Relaxed point defects in CdZnTe2 (I-42d)

Each is one defect in a periodic cell, named by the atoms that it adds and removes. Nearby atoms may have rearranged, and its site needn't be the most stable one. Unless it was free, the lattice is the bulk crystal's, which may come from another functional.

One interstitial Ag atom (AgCd12Te24Zn12), relaxed in r2SCAN+rVV10 with the lattice free:
49
Lattice="6.3708 6.3729 0.0024 6.3204 -6.3225 0.0171 9.4516 -9.4618 -18.7936" pbc="T T T"
Te 17.479 -7.797 -17.322
Te 14.107 -4.729 -17.33
Te 14.042 -11.047 -17.218
Te 11.183 -7.857 -17.226
Zn 18.939 -9.432 -15.914
Zn 12.612 -9.447 -15.674
Cd 15.758 -12.616 -15.625
Cd 15.792 -6.257 -15.64
Te 11.167 -4.45 -14.158
Te 14.107 -1.794 -14.162
Te 11.026 -10.879 -14.099
Te 14.21 -8.027 -14.096
Ag 9.624 -6.48 -12.825
Zn 15.83 -9.423 -12.536
Cd 12.652 -6.294 -12.503
Cd 18.957 -6.268 -12.534
Zn 15.809 -3.096 -12.517
Te 8.077 -4.743 -10.967
Te 14.386 -4.693 -10.95
Te 10.93 -1.539 -10.96
Te 10.994 -8.005 -10.842
Zn 9.513 -6.344 -9.362
Zn 15.822 -6.277 -9.396
Cd 12.655 -3.118 -9.368
Cd 6.421 -3.241 -9.196
Te 7.887 -7.756 -7.823
Te 11.079 -4.874 -7.818
Te 7.965 -1.372 -7.795
Te 11.069 1.427 -7.792
Zn 6.339 0.034 -6.252
Cd 9.521 -3.134 -6.225
Zn 12.673 0.021 -6.232
Cd 9.505 3.207 -6.247
Te 7.74 -4.729 -4.721
Te 4.906 -1.581 -4.728
Te 11.255 -1.556 -4.662
Te 7.774 1.611 -4.688
Cd 9.48 -6.314 -3.175
Zn 6.322 -3.153 -3.14
Cd 9.508 0.034 -3.111
Zn 6.355 3.186 -3.113
Te 4.738 -4.585 -1.577
Te 7.909 -1.725 -1.576
Te 4.739 1.731 -1.611
Te 7.958 4.654 -1.608
Cd 6.344 -6.303 -0.017
Zn 9.484 -3.172 -0.026
Zn 3.16 -3.134 -0.036
Cd 6.3 -0.001 -0.028

One interstitial Fe atom (Cd16FeTe32Zn16, net moment 2.2 μB), relaxed in r2SCAN+rVV10 with the lattice free:
65
Lattice="-12.6819 -0.0194 -0.0213 -0.0194 -12.6614 -0.0378 -19.0311 -18.9839 12.4075" pbc="T T T"
Cd -0.043 -12.64 -0.029
Cd -12.656 -6.299 0.019
Zn -9.488 -3.176 -0.018
Zn -3.15 -3.189 0.058
Fe -2.59 -5.679 0.544
Te -14.443 -14.243 1.515
Te -8.109 -14.222 1.497
Te -10.972 -11.084 1.499
Te -4.648 -11.092 1.511
Te -14.478 -8.04 1.499
Te -8.115 -7.944 1.528
Te -10.906 -4.73 1.555
Te -4.81 -4.721 1.552
Zn -15.853 -12.633 3.049
Zn -15.798 -6.234 3.018
Cd -12.695 -15.825 3.058
Zn -9.532 -12.643 3.066
Cd -12.607 -9.481 3.129
Cd -6.314 -9.453 3.096
Zn -9.481 -6.32 3.09
Cd -6.427 -15.681 3.201
Te -7.939 -17.559 4.638
Te -14.271 -17.546 4.632
Te -11.111 -14.078 4.623
Te -14.276 -11.204 4.614
Te -7.93 -11.211 4.615
Te -17.394 -7.709 4.586
Te -17.41 -14.053 4.652
Te -11.076 -7.72 4.67
Cd -22.199 -22.175 6.148
Cd -15.871 -22.116 6.133
Zn -19.003 -19 6.15
Zn -12.706 -18.977 6.196
Cd -15.854 -15.83 6.205
Cd -9.542 -15.826 6.186
Zn -19.045 -12.638 6.18
Zn -12.703 -12.646 6.172
Te -23.973 -23.747 7.675
Te -17.609 -23.723 7.687
Te -20.451 -20.587 7.7
Te -14.129 -20.572 7.738
Te -23.948 -17.429 7.732
Te -17.611 -17.405 7.74
Te -20.463 -14.26 7.705
Te -14.124 -14.225 7.745
Cd -22.255 -25.37 9.204
Cd -15.897 -25.316 9.262
Zn -25.361 -22.164 9.272
Zn -18.955 -22.102 9.257
Cd -22.207 -19.034 9.271
Cd -15.863 -18.981 9.293
Zn -25.392 -15.846 9.272
Zn -19.034 -15.808 9.298
Te -20.664 -23.593 10.719
Te -23.83 -27.078 10.795
Te -17.494 -27.026 10.839
Te -26.99 -23.588 10.787
Te -26.972 -17.262 10.838
Te -20.63 -17.271 10.811
Te -23.765 -20.768 10.853
Te -17.446 -20.705 10.877
Zn -22.258 -28.544 12.322
Cd -25.452 -25.363 12.332
Zn -28.577 -28.487 12.351
Cd -25.359 -19.006 12.366

One interstitial B atom (BCd16Te32Zn16, net moment 1 μB), relaxed in r2SCAN+rVV10 with the lattice free:
65
Lattice="-12.6188 0.0006 -0.0455 0.0005 -12.7593 0.0001 -18.8824 -19.1379 12.4268" pbc="T T T"
Zn -3.184 -3.171 0.027
Zn -9.45 -3.108 0.014
Cd -6.423 -12.734 0.063
Te -10.863 -4.887 1.396
Te -14.359 -14.287 1.488
Te -4.577 -11.156 1.523
Te -10.904 -11.027 1.469
Te -14.38 -7.91 1.466
Te -8.021 -7.941 1.522
Te -4.614 -4.736 1.595
Te -8.193 -14.231 1.665
Cd -12.916 -16.303 2.721
Cd -12.66 -9.487 3.042
Cd -6.377 -15.841 3.093
Zn -15.786 -12.707 3.091
Cd -6.298 -9.551 3.065
Zn -15.845 -6.397 3.069
Zn -9.465 -6.377 3.098
Zn -9.678 -12.508 3.273
Te -7.774 -17.774 4.638
Te -17.331 -14.181 4.631
B -11.019 -13.253 4.65
Te -14.214 -11.236 4.61
Te -17.333 -7.878 4.63
Te -14.273 -17.776 4.667
Te -11.037 -15.343 4.67
Te -7.835 -11.239 4.694
Te -11.023 -7.815 4.652
Zn -12.358 -12.492 6.021
Cd -15.75 -22.309 6.242
Cd -22.004 -22.245 6.217
Zn -18.819 -19.153 6.188
Zn -12.581 -19.137 6.206
Cd -15.664 -15.84 6.216
Zn -18.879 -12.706 6.167
Cd -21.746 -16.306 6.542
Te -13.848 -14.227 7.636
Te -17.431 -17.494 7.71
Te -17.469 -23.917 7.783
Te -23.758 -23.784 7.793
Te -20.282 -20.668 7.791
Te -14.025 -20.7 7.783
Te -20.304 -14.287 7.772
Te -23.801 -17.651 7.866
Cd -15.62 -25.497 9.239
Zn -25.215 -15.866 9.241
Cd -22.085 -25.458 9.313
Zn -18.881 -22.299 9.325
Zn -25.224 -22.249 9.34
Cd -15.744 -19.075 9.329
Zn -18.861 -15.929 9.28
Cd -22.036 -19.191 9.441
Te -23.631 -27.237 10.85
Te -17.247 -27.244 10.77
Te -26.76 -17.337 10.823
Te -26.787 -23.719 10.862
Te -20.483 -23.723 10.871
Te -17.297 -20.857 10.881
Te -20.446 -17.344 10.861
Te -23.681 -20.865 10.963
Zn -28.324 -28.629 12.347
Cd -18.89 -25.567 12.291
Cd -31.459 -31.836 12.374
Zn -22.047 -28.678 12.406
Cd -25.183 -25.456 12.402

One interstitial Be atom (BeCd16Te32Zn16), relaxed in r2SCAN+rVV10 with the lattice free:
65
Lattice="-12.6568 -0.0672 0.0829 -0.0673 -12.6616 0.0977 19.004 18.9967 12.288" pbc="T T T"
Cd -0.12 -6.203 0.131
Cd -6.16 -0.177 0.17
Te -1.688 -1.553 1.527
Te 1.805 1.635 1.505
Te -8.054 -7.896 1.64
Te -1.829 -7.84 1.618
Te -4.574 -4.709 1.592
Te 1.749 -4.651 1.56
Te -7.982 -1.695 1.635
Te -4.484 1.596 1.573
Zn 3.294 0.053 3.01
Cd 0.072 3.296 2.985
Zn 3.167 -6.246 3.117
Zn -3.02 0.046 3.147
Cd -6.249 3.177 3.105
Zn -3.21 -6.283 3.219
Cd 0.053 -3.045 3.165
Cd -6.27 -3.207 3.273
Te 1.674 -1.239 4.605
Te -1.391 1.532 4.598
Te 4.837 1.497 4.592
Te 1.655 4.983 4.593
Te -1.555 -4.838 4.705
Te 4.723 -4.839 4.719
Te -4.647 -1.395 4.727
Te -4.691 4.909 4.696
Be 0.267 0.286 5.875
Cd 3.191 3.189 6.144
Cd 9.347 9.349 6.072
Cd 3.113 -3.056 6.238
Zn 6.358 0.046 6.196
Cd -3.071 3.136 6.214
Zn 6.267 6.276 6.177
Zn 0.049 6.354 6.187
Zn -0.894 -1.041 7.024
Te 1.428 1.582 7.615
Te 7.807 1.641 7.726
Te 11.262 4.854 7.685
Te 1.456 7.976 7.73
Te 4.997 11.119 7.681
Te 4.877 4.727 7.763
Te 7.665 7.823 7.75
Te 10.481 10.357 8.463
Zn 12.659 3.18 9.17
Cd 3.151 12.65 9.172
Zn 6.327 3.16 9.313
Cd 3.14 6.33 9.299
Cd 9.507 6.358 9.327
Zn 6.331 9.503 9.31
Zn 12.676 9.298 9.468
Cd 9.302 12.73 9.46
Te 14.253 10.977 10.739
Te 4.773 14.372 10.748
Te 11.156 14.42 10.715
Te 14.256 4.586 10.761
Te 7.912 4.587 10.869
Te 4.738 8.051 10.86
Te 7.775 10.924 11.013
Te 11.14 7.87 11.069
Zn 15.808 9.54 12.329
Cd 12.677 12.683 12.35
Zn 9.56 15.805 12.315
Zn 15.878 15.844 12.269
Cd 6.326 6.322 12.437
Zn 9.508 9.476 12.41

One interstitial F atom (Cd16FTe32Zn16), relaxed in r2SCAN+rVV10 with the lattice free:
65
Lattice="-12.6291 0.0109 0.0074 0.011 -12.6261 -0.0132 18.9528 -18.9425 12.4869" pbc="T T T"
Zn -9.501 -3.096 0.017
Cd 0.121 -12.725 0.132
Te -7.958 -14.2 1.512
Te 1.72 -10.859 1.537
Te 1.746 -4.751 1.548
Te -1.856 -14.166 1.55
F 1.436 -14.07 1.645
Te -4.593 -10.965 1.573
Te -7.999 -7.842 1.573
Te -1.749 -7.849 1.552
Te -4.597 -4.718 1.559
Zn 2.736 -12.95 2.76
Cd 0.119 -15.583 2.993
Cd -6.278 -15.748 3.137
Zn -3.212 -12.579 3.126
Zn -3.142 -6.258 3.132
Zn 3.16 -6.305 3.111
Cd -6.369 -9.482 3.208
Cd -0.02 -9.382 3.157
Te -1.51 -17.428 4.602
Te 4.63 -11.299 4.57
Te 4.741 -17.485 4.674
Te -4.746 -14.004 4.721
Te -1.579 -11.175 4.68
Te -4.739 -7.694 4.679
Te 1.6 -7.698 4.718
Te 1.578 -14.037 4.857
Cd -3.147 -22.055 6.221
Zn 0.005 -18.865 6.207
Zn 6.329 -18.911 6.231
Cd -3.114 -15.767 6.202
Zn 6.244 -12.55 6.197
Cd 3.218 -9.512 6.179
Cd 3.208 -15.784 6.315
Zn -0.023 -12.562 6.306
Te 1.442 -23.605 7.811
Te 7.726 -23.641 7.757
Te 4.883 -20.493 7.77
Te 11.215 -20.472 7.762
Te 1.428 -17.343 7.837
Te 7.747 -17.313 7.782
Te 4.919 -14.163 7.842
Te 11.184 -14.182 7.822
Cd 9.462 -25.197 9.334
Zn 6.32 -22.058 9.327
Zn 12.619 -22.051 9.347
Cd 9.481 -18.9 9.331
Cd 3.169 -25.208 9.358
Cd 3.203 -18.9 9.384
Zn 6.314 -15.779 9.398
Zn 12.634 -15.752 9.37
Te 14.236 -26.966 10.916
Te 7.905 -26.932 10.904
Te 4.743 -23.466 10.927
Te 11.045 -23.484 10.902
Te 7.917 -20.652 10.858
Te 14.2 -20.631 10.902
Te 11.045 -17.17 10.928
Te 4.8 -17.235 10.987
Cd 12.639 -25.214 12.447
Cd 12.677 -31.501 12.473
Zn 15.834 -28.409 12.457
Zn 9.519 -28.306 12.467
Cd 18.95 -25.23 12.477
Zn 15.746 -22.075 12.469

One interstitial N atom (Cd16NTe32Zn16, net moment 1 μB), relaxed in r2SCAN+rVV10 with the lattice free:
65
Lattice="-12.7802 0.0062 0.0357 0.0062 -12.5555 0.0358 19.126 18.7888 12.3831" pbc="T T T"
Zn -9.631 -3.167 0.04
Zn -9.581 -9.442 0.074
Cd -0.011 -6.179 0.139
Te -7.996 -1.63 1.428
Te -1.817 -1.552 1.525
Te -4.679 1.593 1.499
Te -1.734 -7.879 1.598
Te -8.18 -7.813 1.596
Te -4.619 -4.743 1.554
Te 1.769 1.502 1.554
Te 1.675 -4.541 1.731
Zn 3.463 -0.006 2.881
Zn -3.183 -6.3 3.131
Zn 3.118 -6.274 3.121
Cd -6.363 -3.178 3.125
Zn -3.282 0.009 3.066
Cd 0.006 3.079 3.121
Cd -6.355 3.224 3.068
Cd -0.141 -2.936 3.316
Te 4.849 -4.962 4.63
Te -1.708 1.418 4.631
Te 4.889 1.466 4.608
Te -1.633 -4.887 4.716
Te -4.799 -1.448 4.688
Te 1.585 4.816 4.672
Te -4.768 4.861 4.688
N 0.445 -1.478 4.839
Te 2.393 -1.033 5.039
Zn -0.42 -0.298 6.134
Zn 6.393 -0.027 6.201
Cd 3.083 2.96 6.223
Cd 9.55 3.112 6.235
Zn -0.039 6.23 6.201
Zn 6.354 6.168 6.218
Cd 9.468 9.295 6.21
Cd 3.391 9.196 6.326
Te 1.232 1.393 7.678
Te 4.866 4.602 7.729
Te 1.396 7.841 7.746
Te 7.798 1.545 7.787
Te 11.313 4.679 7.765
Te 7.732 7.771 7.806
Te 4.997 10.976 7.818
Te 11.114 10.868 7.863
Cd 3.085 12.54 9.223
Zn 12.738 3.021 9.259
Zn 6.316 3.091 9.336
Cd 3.163 6.233 9.272
Cd 9.532 6.215 9.318
Zn 12.73 9.379 9.316
Zn 6.383 9.399 9.404
Cd 9.443 12.523 9.393
Te 14.376 4.454 10.769
Te 14.34 10.801 10.835
Te 4.733 14.197 10.844
Te 7.93 4.496 10.885
Te 4.739 7.948 10.874
Te 11.128 7.952 10.861
Te 11.112 14.236 10.858
Te 7.906 10.82 11.009
Cd 12.82 6.22 12.285
Cd 6.329 6.218 12.436
Zn 15.942 9.38 12.388
Cd 12.716 12.504 12.392
Zn 15.928 15.619 12.351

One interstitial O atom (Cd16OTe32Zn16), relaxed in r2SCAN+rVV10 with the lattice free:
65
Lattice="-12.6527 0.0286 -0.0284 0.0286 -12.6599 0.0373 -18.9939 18.996 12.4285" pbc="T T T"
Zn -9.484 -3.17 0.006
Zn -3.199 -3.162 0.003
Cd -0.042 -0.146 0.001
Cd -6.355 0.038 0.003
Cd -6.324 -6.368 0.058
Te -11.238 1.958 1.262
Te -14.497 -7.761 1.507
Te -8.066 -7.965 1.592
Te -10.903 -4.757 1.564
Te -4.641 -4.702 1.589
Te -14.407 -1.614 1.587
Te -8.099 -1.54 1.557
Te -4.588 1.576 1.569
O -10.091 1.57 2.755
Zn -9.477 -6.345 3.131
Zn -15.879 -6.228 3.14
Cd -12.644 -3.193 3.138
Cd -6.376 -3.111 3.14
Zn -15.819 0.023 3.117
Cd -6.368 3.108 3.141
Cd -12.864 3.366 3.098
Zn -9.353 -0.063 3.323
Te -17.425 4.922 4.636
Te -14.206 -4.925 4.713
Te -7.893 -4.917 4.696
Te -11.066 -1.478 4.715
Te -17.363 -1.435 4.691
Te -14.207 1.442 4.652
Te -11.07 4.867 4.654
Te -7.749 1.369 4.846
Zn -12.619 0.008 6.233
Cd -9.474 3.112 6.195
Cd -15.805 3.201 6.18
Zn -18.995 6.342 6.208
Zn -12.628 6.3 6.23
Cd -22.157 9.492 6.206
Cd -15.813 9.487 6.213
Zn -18.851 -0.02 6.346
Te -23.863 1.609 7.782
Te -17.476 1.641 7.825
Te -14.07 4.736 7.797
Te -20.424 4.767 7.77
Te -23.874 7.915 7.78
Te -17.558 7.912 7.776
Te -20.416 11.07 7.775
Te -14.078 11.084 7.759
Zn -25.28 3.201 9.344
Zn -18.988 3.194 9.331
Cd -15.815 6.334 9.335
Zn -25.315 9.521 9.297
Zn -18.99 9.496 9.325
Cd -22.161 12.675 9.306
Cd -15.741 12.744 9.301
Cd -22.118 6.363 9.355
Te -17.42 11.04 10.784
Te -23.718 4.641 10.914
Te -17.361 4.562 10.905
Te -26.895 8.104 10.87
Te -20.52 8.073 10.946
Te -23.737 10.932 10.873
Te -26.841 14.426 10.914
Te -20.596 14.432 10.863
Zn -28.485 9.657 12.278
Zn -22.168 9.503 12.445
Cd -19.006 12.7 12.422

One interstitial H atom (Cd16HTe32Zn16, net moment 1 μB), relaxed in r2SCAN+rVV10 with the lattice free:
65
Lattice="-12.6615 0.0225 0.0336 0.0226 -12.6604 -0.0355 18.9929 -18.9893 12.4424" pbc="T T T"
Cd -6.296 -12.662 0.014
Zn -9.469 -9.484 0.009
Zn -3.151 -9.48 0.019
Cd -6.31 -6.316 0.022
Te -1.351 -1.94 1.186
Te 1.803 -4.805 1.538
Te -8.065 -14.218 1.566
Te 1.749 -11.057 1.559
Te -4.609 -11.032 1.581
Te -8.042 -7.909 1.573
Te -1.731 -7.883 1.568
Te -4.59 -4.716 1.587
H -2.462 -13.566 2.461
Cd 0.129 -15.93 3.14
Cd -6.311 -15.785 3.121
Zn 3.172 -12.659 3.11
Cd -0.002 -9.475 3.125
Zn 3.209 -6.367 3.112
Zn -3.166 -6.311 3.143
Cd -6.331 -9.472 3.161
Zn -3.311 -12.486 3.34
Te 4.769 -17.561 4.642
Te -1.582 -17.531 4.686
Te 1.568 -14.065 4.676
Te 4.729 -11.219 4.689
Te -4.757 -7.72 4.719
Te 1.585 -7.734 4.684
Te -4.832 -14.056 4.783
Te -1.582 -11.136 4.764
Cd 3.174 -22.136 6.219
Zn 0.031 -18.961 6.219
Zn 6.345 -18.975 6.221
Cd 3.16 -15.838 6.193
Cd 9.493 -15.806 6.225
Cd 9.503 -22.106 6.25
Zn 6.263 -12.652 6.293
Zn -0.016 -12.635 6.263
Te 1.44 -23.717 7.784
Te 7.769 -23.732 7.769
Te 4.913 -20.555 7.785
Te 11.286 -20.552 7.768
Te 1.435 -17.383 7.806
Te 7.766 -17.399 7.794
Te 4.868 -14.283 7.802
Te 11.232 -14.242 7.797
Cd 3.14 -25.378 9.29
Cd 9.515 -25.313 9.325
Zn 6.346 -22.151 9.331
Zn 12.685 -22.155 9.33
Cd 9.554 -18.967 9.305
Cd 3.178 -18.977 9.357
Zn 6.331 -15.824 9.367
Zn 12.66 -15.834 9.352
Te 4.759 -23.663 10.808
Te 7.986 -20.727 10.838
Te 7.935 -27.053 10.89
Te 14.242 -27.064 10.896
Te 11.101 -23.578 10.891
Te 14.255 -20.725 10.901
Te 11.085 -17.251 10.928
Te 4.729 -17.221 10.939
Zn 15.827 -22.284 12.326
Cd 6.459 -18.909 12.361
Cd 6.353 -25.306 12.454
Zn 9.518 -22.145 12.455
